Relaxed structures from a DFT study of the aqueous cleavage of the Si-C bond of Si(OH)3-CH3 (a cluster model of a low-k organosilicate) by HF with H3O⁺; 3 further explicit waters, its parts already together

They can include metastable forms and fragments. Learned potentials proposed many of the starting structures.

The reactants' complex (1 C, 1 F, 16 H, 7 O and 1 Si atoms, charge +1, singlet), relaxed in B3LYP-D4 in a continuum of water:
26
pbc="F F F"
O -1.658 1.347 0.531
Si -1.85 -0.289 0.262
O -0.888 -1.029 1.341
O -1.241 -0.637 -1.254
C -3.599 -0.825 0.412
F 1.633 2.171 -1.506
O 1.666 -0.119 1.69
O 0.856 2.177 0.773
O 2.873 -1.436 -0.387
O 1.239 -0.147 -2.015
H -2.193 1.974 0.018
H 0.039 -0.725 1.508
H -1.819 -0.534 -2.027
H -3.997 -0.573 1.408
H -4.224 -0.326 -0.346
H -3.684 -1.914 0.266
H 1.419 0.89 -1.815
H 1.267 1.348 1.188
H 2.211 -0.61 1.028
H 2.112 -0.21 2.546
H 1.215 2.219 -0.234
H -0.124 1.967 0.712
H 3.813 -1.278 -0.574
H 2.771 -2.402 -0.369
H 0.298 -0.359 -1.725
H 1.863 -0.68 -1.432

The products' complex (1 C, 1 F, 16 H, 7 O and 1 Si atoms, charge +1, singlet), relaxed in B3LYP-D4 in a continuum of water:
26
pbc="F F F"
O -0.025 1.665 -0.293
Si -0.063 1.399 -1.902
O 1.129 0.433 -2.39
O 0.093 2.75 -2.788
C -1.077 -2.03 -0.323
F -1.501 0.746 -2.221
O 1.735 0.401 1.209
O -1.96 0.936 1.37
O -0.018 -0.404 2.832
O 2.303 -1.341 -0.653
H -0.815 1.441 0.281
H 1.522 -0.25 -1.794
H -0.561 3.461 -2.706
H -0.802 -2.183 -1.377
H -2.12 -1.69 -0.262
H -0.965 -2.976 0.227
H -0.42 -1.271 0.119
H 1.075 0.022 1.929
H 1.159 0.998 0.638
H 2.012 -0.35 0.59
H -2.607 0.331 0.972
H -2.485 1.648 1.772
H 0.084 -0.054 3.731
H -0.802 0.057 2.448
H 1.868 -2.207 -0.579
H 3.24 -1.531 -0.828

An intermediate (1 C, 1 F, 16 H, 7 O and 1 Si atoms, charge +1, singlet), relaxed in B3LYP-D4 in a continuum of water:
26
pbc="F F F"
O -0.006 -2.449 1.16
Si -0.666 -1.067 0.802
O -1.489 -0.335 1.893
O -0.64 -0.54 -0.694
C 1.569 0.783 1.536
F -2.522 1.784 1.94
O -1.338 3.384 0.567
O 0.591 -1.867 -2.524
O 1.301 -3.746 -0.575
O -0.723 2.143 -1.537
H 0.551 -2.998 0.473
H -1.977 0.66 1.895
H -0.159 -1.049 -1.442
H 2.576 1.165 1.315
H 1.58 -0.287 1.258
H 1.351 0.877 2.608
H 0.836 1.353 0.949
H -0.516 3.645 1.018
H -1.075 2.888 -0.317
H -1.851 2.696 1.188
H 1.283 -1.353 -2.972
H 0.003 -2.182 -3.231
H 2.253 -3.764 -0.386
H 1.201 -3.191 -1.382
H -0.741 1.187 -1.312
H -1.393 2.263 -2.229

An intermediate (1 C, 1 F, 16 H, 7 O and 1 Si atoms, charge +1, singlet), relaxed in B3LYP-D4 in a continuum of water:
26
pbc="F F F"
O -2.608 -0.165 0.938
Si -1.583 -1.125 0.037
O -0.071 -1.492 0.708
O -0.787 0.615 -0.454
C -1.851 -1.437 -1.778
F -2.26 -2.581 0.615
O 2.562 1.395 1.678
O -0.072 2.166 1.641
O 2.231 -0.569 0.111
O 1.403 0.535 -2.13
H -3.23 -0.671 1.481
H 1.321 -0.968 0.378
H -0.528 1.209 0.301
H -2.622 -0.751 -2.165
H -2.178 -2.468 -1.971
H -0.931 -1.249 -2.353
H 1.796 1.37 -2.433
H 1.64 1.737 1.778
H 2.849 1.138 2.569
H -0.241 3.115 1.523
H 2.411 0.216 0.769
H -0.586 1.913 2.426
H 2.068 -0.158 -0.792
H -0.04 0.617 -1.1
H -0.032 -2.36 1.139
H 1.34 -0.029 -2.918
